Relaxed structures: Pnnm RuP2(101) on Ia-3 Mg3P2(100)

4 cells of RuP2(101) on 1 of Mg3P2(100), with [010] along [001]; the film is strained by +2.0% and +1.6% in the plane and −0.3% along its normal. The learned potential PET-MAD placed the film on the substrate, for up to three pairs of terminations. DFT then relaxed up to 6 Å on each side of the interface, with the rest of the substrate held and the rest of the film rigid, and the same atoms of each slab alone.

The interface (96 Mg, 208 P and 72 Ru atoms), relaxed in r2SCAN+rVV10:
376
Lattice="11.9685 0 0 0 11.9685 0 0 0 60.48" pbc="T T F"
Mg 1.861 1.652 6.961
P 5.599 8.799 7.778
P 0.471 3.214 7.988
P 3.031 0.06 8.266
P 9.016 6.013 8.46
Mg 7.503 7.924 8.983
Mg 10.522 4.228 9.177
Mg 4.977 10.549 9.301
Mg 4.502 7.607 9.52
Mg 1.645 10.447 9.59
Mg 4.384 1.594 9.656
Mg 1.698 4.499 9.653
Mg 1.214 1.517 9.809
Mg 7.689 4.771 10.104
Mg 10.264 7.271 10.148
Mg 8.964 11.964 10.527
P 6.162 0.335 10.891
P 9.136 2.764 10.915
P 8.841 9.238 10.939
P 11.813 11.644 10.923
P 0.042 5.723 11.088
P 5.932 6.205 11.106
P 3.017 9.046 11.082
P 2.973 2.937 11.185
Mg 4.613 4.533 12.338
Mg 1.4 7.463 12.281
Mg 10.773 1.429 12.399
Mg 7.146 10.529 12.377
Mg 7.703 7.422 12.532
Mg 7.476 1.851 12.616
Mg 10.223 4.532 12.559
Mg 10.488 10.141 12.647
Mg 1.676 10.64 12.629
Mg 4.364 1.274 12.659
Mg 4.544 7.705 12.701
Mg 1.427 4.291 12.775
P 8.976 0 13.771
P 2.992 5.984 13.771
P 5.702 2.992 14.054
P 11.686 2.992 14.054
P 0.283 8.976 14.054
P 6.267 8.976 14.054
P 2.992 0 14.336
P 8.976 5.984 14.336
Mg 1.438 1.75 15.414
Mg 7.422 4.234 15.414
Mg 10.531 7.735 15.414
Mg 4.546 10.218 15.414
Mg 10.218 1.361 15.492
Mg 4.234 4.624 15.492
Mg 1.75 7.345 15.492
Mg 7.735 10.608 15.492
Mg 4.624 1.438 15.804
Mg 10.608 4.546 15.804
Mg 7.345 7.422 15.804
Mg 1.361 10.531 15.804
P 0 0.283 17.046
P 2.992 2.992 17.046
P 8.976 2.992 17.046
P 5.984 5.702 17.046
P 0 6.267 17.046
P 2.992 8.976 17.046
P 8.976 8.976 17.046
P 5.984 11.686 17.046
Mg 7.345 1.438 18.288
Mg 1.361 4.546 18.288
Mg 4.624 7.422 18.288
Mg 10.608 10.531 18.288
Mg 1.75 1.361 18.6
Mg 7.735 4.624 18.6
Mg 10.218 7.345 18.6
Mg 4.234 10.608 18.6
Mg 10.531 1.75 18.677
Mg 4.546 4.234 18.677
Mg 1.438 7.735 18.677
Mg 7.422 10.218 18.677
P 8.976 0 19.755
P 2.992 5.984 19.755
P 0.283 2.992 20.038
P 6.267 2.992 20.038
P 5.702 8.976 20.038
P 11.686 8.976 20.038
P 2.992 0 20.321
P 8.976 5.984 20.321
Mg 4.546 1.75 21.399
Mg 10.531 4.234 21.399
Mg 7.422 7.735 21.399
Mg 1.438 10.218 21.399
Mg 7.735 1.361 21.476
Mg 1.75 4.624 21.476
Mg 4.234 7.345 21.476
Mg 10.218 10.608 21.476
Mg 1.361 1.438 21.788
Mg 7.345 4.546 21.789
Mg 10.608 7.422 21.788
Mg 4.624 10.531 21.789
P 5.984 0.283 23.03
P 2.992 2.992 23.03
P 8.976 2.992 23.03
P 0 5.702 23.03
P 5.984 6.267 23.03
P 2.992 8.976 23.03
P 8.976 8.976 23.03
P 0 11.686 23.03
Mg 10.608 1.438 24.272
Mg 4.624 4.546 24.272
Mg 1.361 7.422 24.272
Mg 7.345 10.531 24.272
Mg 4.234 1.361 24.585
Mg 10.218 4.624 24.585
Mg 7.735 7.345 24.585
Mg 1.75 10.608 24.585
Mg 7.422 1.75 24.662
Mg 1.438 4.234 24.662
Mg 4.546 7.735 24.662
Mg 10.531 10.218 24.662
P 8.976 0 25.74
P 2.992 5.984 25.74
P 5.702 2.992 26.022
P 11.686 2.992 26.022
P 0.283 8.976 26.022
P 6.267 8.976 26.022
P 2.992 0 26.305
P 8.976 5.984 26.305
Mg 1.499 1.778 27.279
Mg 7.435 4.25 27.408
Mg 4.484 10.112 27.407
Mg 10.293 1.437 27.474
Mg 4.236 4.664 27.462
Mg 1.715 7.291 27.527
Mg 10.487 7.723 27.463
Mg 7.644 10.577 27.497
Mg 4.532 1.421 27.746
Mg 10.611 4.593 27.652
Mg 7.307 7.385 27.786
Mg 1.439 10.585 27.882
P 2.981 3.011 28.828
P 0.184 0.549 28.965
P 9.115 3.189 29.033
P 5.985 5.688 29.101
P 11.817 6.202 29.098
P 5.704 11.594 29.067
P 3.125 8.791 29.16
P 8.915 8.856 29.195
Mg 10.573 10.785 29.369
Mg 7.467 1.376 29.527
Mg 1.039 4.106 29.906
Mg 4.621 3.891 30.463
Mg 7.918 4.922 30.589
Mg 4.739 7.299 30.642
Mg 7.171 10.327 30.584
Mg 10.705 1.866 30.739
Mg 1.522 7.299 30.678
P 9.005 0.132 30.98
Mg 3.893 10.492 30.976
Mg 10.214 7.02 31.061
P 0.259 9.369 31.186
P 2.744 5.175 31.345
P 6.455 2.572 31.488
Mg 9.67 9.918 31.715
P 1.58 9.979 32.834
P 1.685 3.935 32.876
P 6.16 6.924 32.912
P 6.216 0.948 33.02
P 0.176 0.969 33.024
P 7.627 3.842 32.969
P 7.568 9.835 33.037
Ru 8.334 6.124 33.199
P 0.149 6.905 33.207
Ru 2.321 0.196 33.331
Ru 11.432 3.127 33.274
Ru 5.392 9.105 33.269
Ru 8.398 0.171 33.399
P 10.563 5.305 33.404
Ru 2.323 6.21 33.4
Ru 11.366 9.121 33.444
Ru 5.399 3.163 33.48
P 3.135 8.376 33.505
P 4.595 11.363 33.5
P 9.204 2.342 33.611
P 3.189 2.419 33.639
P 4.639 5.398 33.646
P 9.097 8.296 33.625
P 10.618 11.406 33.702
P 0.17 2.453 35.382
P 7.632 5.422 35.369
P 6.119 8.41 35.383
P 1.648 11.434 35.398
P 7.638 11.38 35.412
P 6.147 2.409 35.475
P 1.643 5.43 35.454
P 0.165 8.415 35.504
Ru 2.402 1.712 35.792
Ru 8.417 1.685 35.819
Ru 5.392 4.708 35.804
Ru 11.383 4.693 35.787
Ru 8.388 7.637 35.811
Ru 2.402 7.708 35.812
Ru 5.38 10.672 35.758
Ru 11.373 10.681 35.806
P 4.624 0.946 36.218
P 10.625 0.961 36.215
P 3.165 3.947 36.206
P 9.143 3.925 36.164
P 4.622 6.933 36.197
P 10.604 6.917 36.229
P 3.159 9.928 36.169
P 9.14 9.897 36.204
P 1.652 0.893 37.894
P 7.636 0.893 37.894
P 0.157 3.875 37.884
P 6.142 3.875 37.884
P 1.652 6.878 37.894
P 7.636 6.878 37.894
P 0.157 9.859 37.884
P 6.142 9.859 37.884
Ru 5.391 0.149 38.293
Ru 11.375 0.149 38.293
Ru 2.398 3.144 38.297
Ru 8.382 3.144 38.297
Ru 5.391 6.134 38.293
Ru 11.375 6.134 38.293
Ru 2.398 9.129 38.297
Ru 8.382 9.129 38.297
P 4.645 2.408 38.702
P 10.629 2.408 38.702
P 3.15 5.382 38.693
P 9.134 5.382 38.693
P 4.645 8.392 38.702
P 10.629 8.392 38.702
P 3.15 11.367 38.693
P 9.134 11.367 38.693
P 1.652 2.345 40.402
P 7.636 2.345 40.402
P 0.157 5.326 40.392
P 6.142 5.326 40.392
P 1.652 8.329 40.402
P 7.636 8.329 40.402
P 0.157 11.311 40.392
P 6.142 11.311 40.392
Ru 5.391 1.601 40.801
Ru 11.375 1.601 40.801
Ru 2.398 4.596 40.805
Ru 8.382 4.596 40.805
Ru 5.391 7.585 40.801
Ru 11.375 7.585 40.801
Ru 2.398 10.58 40.805
Ru 8.382 10.58 40.805
P 3.15 0.85 41.2
P 9.134 0.85 41.2
P 4.645 3.859 41.21
P 10.629 3.859 41.21
P 3.15 6.834 41.2
P 9.134 6.834 41.2
P 4.645 9.844 41.21
P 10.629 9.844 41.21
P 0.157 0.794 42.899
P 6.142 0.794 42.899
P 1.652 3.797 42.91
P 7.636 3.797 42.91
P 0.157 6.778 42.899
P 6.142 6.778 42.899
P 1.652 9.781 42.91
P 7.636 9.781 42.91
Ru 2.398 0.064 43.312
Ru 8.382 0.064 43.312
Ru 5.391 3.053 43.308
Ru 11.375 3.053 43.308
Ru 2.398 6.048 43.312
Ru 8.382 6.048 43.312
Ru 5.391 9.037 43.308
Ru 11.375 9.037 43.308
P 3.15 2.302 43.708
P 9.134 2.302 43.708
P 4.645 5.311 43.717
P 10.629 5.311 43.717
P 3.15 8.286 43.708
P 9.134 8.286 43.708
P 4.645 11.295 43.717
P 10.629 11.295 43.717
P 0.157 2.246 45.407
P 6.142 2.246 45.407
P 1.652 5.249 45.417
P 7.636 5.249 45.417
P 0.157 8.23 45.407
P 6.142 8.23 45.407
P 1.652 11.233 45.417
P 7.636 11.233 45.417
Ru 2.398 1.515 45.82
Ru 8.382 1.515 45.82
Ru 5.391 4.505 45.816
Ru 11.375 4.505 45.816
Ru 2.398 7.499 45.82
Ru 8.382 7.499 45.82
Ru 5.391 10.489 45.816
Ru 11.375 10.489 45.816
P 4.645 0.778 46.225
P 10.629 0.778 46.225
P 3.15 3.753 46.215
P 9.134 3.753 46.215
P 4.645 6.763 46.225
P 10.629 6.763 46.225
P 3.15 9.738 46.215
P 9.134 9.738 46.215
P 1.652 0.716 47.925
P 7.636 0.716 47.925
P 0.157 3.697 47.915
P 6.142 3.697 47.915
P 1.652 6.7 47.925
P 7.636 6.7 47.925
P 0.157 9.681 47.915
P 6.142 9.681 47.915
Ru 2.398 2.967 48.328
Ru 8.382 2.967 48.328
Ru 5.391 5.956 48.324
Ru 11.375 5.956 48.324
Ru 2.398 8.951 48.328
Ru 8.382 8.951 48.328
Ru 5.391 11.941 48.324
Ru 11.375 11.941 48.324
P 4.645 2.23 48.733
P 10.629 2.23 48.733
P 3.15 5.205 48.723
P 9.134 5.205 48.723
P 4.645 8.214 48.733
P 10.629 8.214 48.733
P 3.15 11.189 48.723
P 9.134 11.189 48.723
P 1.633 2.189 50.426
P 7.617 2.189 50.426
P 0.176 5.183 50.424
P 6.16 5.183 50.424
P 1.633 8.173 50.426
P 7.617 8.173 50.426
P 0.176 11.168 50.424
P 6.16 11.168 50.424
Ru 5.403 1.434 50.797
Ru 11.387 1.434 50.797
Ru 2.389 4.425 50.797
Ru 8.373 4.425 50.797
Ru 5.403 7.418 50.797
Ru 11.387 7.418 50.797
Ru 2.389 10.409 50.797
Ru 8.373 10.409 50.797
P 3.143 0.698 51.213
P 9.127 0.698 51.213
P 4.651 3.694 51.215
P 10.635 3.694 51.215
P 3.143 6.682 51.213
P 9.127 6.682 51.213
P 4.651 9.678 51.215
P 10.635 9.678 51.215
P 0.17 0.691 53.093
P 6.155 0.691 53.093
P 1.645 3.683 53.095
P 7.63 3.683 53.095
P 0.17 6.676 53.093
P 6.155 6.676 53.093
P 1.645 9.667 53.095
P 7.63 9.667 53.095
Ru 5.322 2.934 53.209
Ru 11.306 2.934 53.209
Ru 2.475 5.926 53.208
Ru 8.459 5.926 53.208
Ru 5.322 8.918 53.209
Ru 11.306 8.918 53.209
Ru 2.475 11.911 53.208
Ru 8.459 11.911 53.208
P 3.195 2.131 53.574
P 9.179 2.131 53.574
P 4.605 5.126 53.575
P 10.59 5.126 53.575
P 3.195 8.116 53.574
P 9.179 8.116 53.574
P 4.605 11.11 53.575
P 10.59 11.11 53.575

The strained slab of Pnnm RuP2(101) alone (144 P and 72 Ru atoms), relaxed in r2SCAN+rVV10:
216
Lattice="11.9685 0 0 0 11.9685 0 0 0 33.6" pbc="T T F"
P 0.216 0.875 6.533
P 6.2 0.875 6.533
P 1.625 3.866 6.534
P 7.609 3.867 6.533
P 0.216 6.859 6.533
P 6.2 6.859 6.533
P 1.625 9.851 6.533
P 7.609 9.851 6.534
Ru 2.335 0.077 6.859
Ru 8.319 0.076 6.86
Ru 5.49 3.069 6.859
Ru 11.473 3.069 6.859
Ru 2.335 6.061 6.86
Ru 8.319 6.061 6.859
Ru 5.489 9.053 6.859
Ru 11.474 9.054 6.859
P 3.187 2.323 7.075
P 9.171 2.322 7.075
P 4.638 5.316 7.075
P 10.622 5.316 7.075
P 3.187 8.307 7.075
P 9.171 8.307 7.075
P 4.638 11.3 7.075
P 10.622 11.3 7.075
P 0.183 2.363 8.9
P 6.167 2.363 8.9
P 1.657 5.357 8.902
P 7.641 5.357 8.901
P 0.183 8.348 8.9
P 6.167 8.347 8.9
P 1.657 11.341 8.901
P 7.641 11.341 8.902
Ru 2.43 1.639 9.285
Ru 8.414 1.639 9.285
Ru 5.394 4.63 9.283
Ru 11.379 4.63 9.283
Ru 2.43 7.623 9.285
Ru 8.414 7.623 9.285
Ru 5.394 10.614 9.283
Ru 11.379 10.614 9.283
P 4.646 0.88 9.69
P 10.63 0.88 9.69
P 3.179 3.871 9.687
P 9.163 3.871 9.687
P 4.645 6.864 9.69
P 10.63 6.864 9.69
P 3.179 9.855 9.687
P 9.163 9.855 9.687
P 1.668 0.834 11.384
P 7.653 0.834 11.384
P 0.174 3.815 11.374
P 6.158 3.815 11.374
P 1.668 6.818 11.384
P 7.653 6.818 11.384
P 0.174 9.799 11.374
P 6.158 9.799 11.374
Ru 5.408 0.09 11.783
Ru 11.392 0.09 11.783
Ru 2.415 3.085 11.787
Ru 8.399 3.085 11.787
Ru 5.408 6.074 11.783
Ru 11.392 6.074 11.783
Ru 2.415 9.069 11.787
Ru 8.399 9.069 11.787
P 4.662 2.348 12.192
P 10.646 2.348 12.192
P 3.166 5.323 12.183
P 9.15 5.323 12.183
P 4.662 8.332 12.192
P 10.646 8.332 12.192
P 3.166 11.307 12.183
P 9.15 11.307 12.183
P 1.668 2.286 13.892
P 7.653 2.286 13.892
P 0.174 5.267 13.882
P 6.158 5.267 13.882
P 1.668 8.27 13.892
P 7.653 8.27 13.892
P 0.174 11.251 13.882
P 6.158 11.251 13.882
Ru 5.408 1.542 14.291
Ru 11.392 1.542 14.291
Ru 2.415 4.537 14.295
Ru 8.399 4.537 14.295
Ru 5.408 7.526 14.291
Ru 11.392 7.526 14.291
Ru 2.415 10.521 14.295
Ru 8.399 10.521 14.295
P 3.166 0.79 14.69
P 9.15 0.79 14.69
P 4.662 3.8 14.7
P 10.646 3.8 14.7
P 3.166 6.775 14.69
P 9.15 6.775 14.69
P 4.662 9.784 14.7
P 10.646 9.784 14.7
P 0.174 0.734 16.389
P 6.158 0.734 16.389
P 1.668 3.737 16.399
P 7.653 3.737 16.399
P 0.174 6.719 16.389
P 6.158 6.719 16.389
P 1.668 9.722 16.399
P 7.653 9.722 16.399
Ru 2.415 0.004 16.802
Ru 8.399 0.004 16.802
Ru 5.408 2.993 16.798
Ru 11.392 2.993 16.798
Ru 2.415 5.988 16.802
Ru 8.399 5.988 16.802
Ru 5.408 8.978 16.798
Ru 11.392 8.978 16.798
P 3.166 2.242 17.198
P 9.15 2.242 17.198
P 4.662 5.251 17.207
P 10.646 5.251 17.207
P 3.166 8.226 17.198
P 9.15 8.226 17.198
P 4.662 11.236 17.207
P 10.646 11.236 17.207
P 0.174 2.186 18.897
P 6.158 2.186 18.897
P 1.668 5.189 18.907
P 7.653 5.189 18.907
P 0.174 8.17 18.897
P 6.158 8.17 18.897
P 1.668 11.173 18.907
P 7.653 11.173 18.907
Ru 2.415 1.456 19.31
Ru 8.399 1.456 19.31
Ru 5.408 4.445 19.306
Ru 11.392 4.445 19.306
Ru 2.415 7.44 19.31
Ru 8.399 7.44 19.31
Ru 5.408 10.429 19.306
Ru 11.392 10.429 19.306
P 4.662 0.719 19.715
P 10.646 0.719 19.715
P 3.166 3.694 19.705
P 9.15 3.694 19.705
P 4.662 6.703 19.715
P 10.646 6.703 19.715
P 3.166 9.678 19.705
P 9.15 9.678 19.705
P 1.668 0.657 21.415
P 7.653 0.657 21.415
P 0.174 3.638 21.405
P 6.158 3.638 21.405
P 1.668 6.641 21.415
P 7.653 6.641 21.415
P 0.174 9.622 21.405
P 6.158 9.622 21.405
Ru 2.415 2.907 21.818
Ru 8.399 2.907 21.818
Ru 5.408 5.897 21.813
Ru 11.392 5.897 21.813
Ru 2.415 8.892 21.818
Ru 8.399 8.892 21.818
Ru 5.408 11.881 21.813
Ru 11.392 11.881 21.813
P 4.662 2.171 22.222
P 10.646 2.171 22.222
P 3.166 5.146 22.213
P 9.15 5.146 22.213
P 4.662 8.155 22.222
P 10.646 8.155 22.222
P 3.166 11.13 22.213
P 9.15 11.13 22.213
P 1.65 2.129 23.916
P 7.634 2.129 23.916
P 0.193 5.124 23.913
P 6.177 5.124 23.913
P 1.65 8.114 23.916
P 7.634 8.114 23.916
P 0.193 11.108 23.913
P 6.177 11.108 23.913
Ru 5.42 1.374 24.287
Ru 11.404 1.374 24.287
Ru 2.406 4.366 24.287
Ru 8.39 4.366 24.287
Ru 5.42 7.359 24.287
Ru 11.404 7.359 24.287
Ru 2.406 10.35 24.287
Ru 8.39 10.35 24.287
P 3.16 0.638 24.703
P 9.144 0.638 24.703
P 4.668 3.635 24.704
P 10.652 3.635 24.704
P 3.16 6.623 24.703
P 9.144 6.623 24.703
P 4.668 9.619 24.704
P 10.652 9.619 24.704
P 0.187 0.632 26.582
P 6.171 0.632 26.582
P 1.662 3.624 26.584
P 7.646 3.624 26.584
P 0.187 6.616 26.582
P 6.171 6.616 26.582
P 1.662 9.608 26.584
P 7.646 9.608 26.584
Ru 5.338 2.875 26.698
Ru 11.323 2.875 26.698
Ru 2.492 5.867 26.698
Ru 8.476 5.867 26.698
Ru 5.338 8.859 26.698
Ru 11.323 8.859 26.698
Ru 2.492 11.851 26.698
Ru 8.476 11.851 26.698
P 3.212 2.072 27.064
P 9.196 2.072 27.064
P 4.622 5.066 27.065
P 10.606 5.066 27.065
P 3.212 8.056 27.064
P 9.196 8.056 27.064
P 4.622 11.05 27.065
P 10.606 11.05 27.065
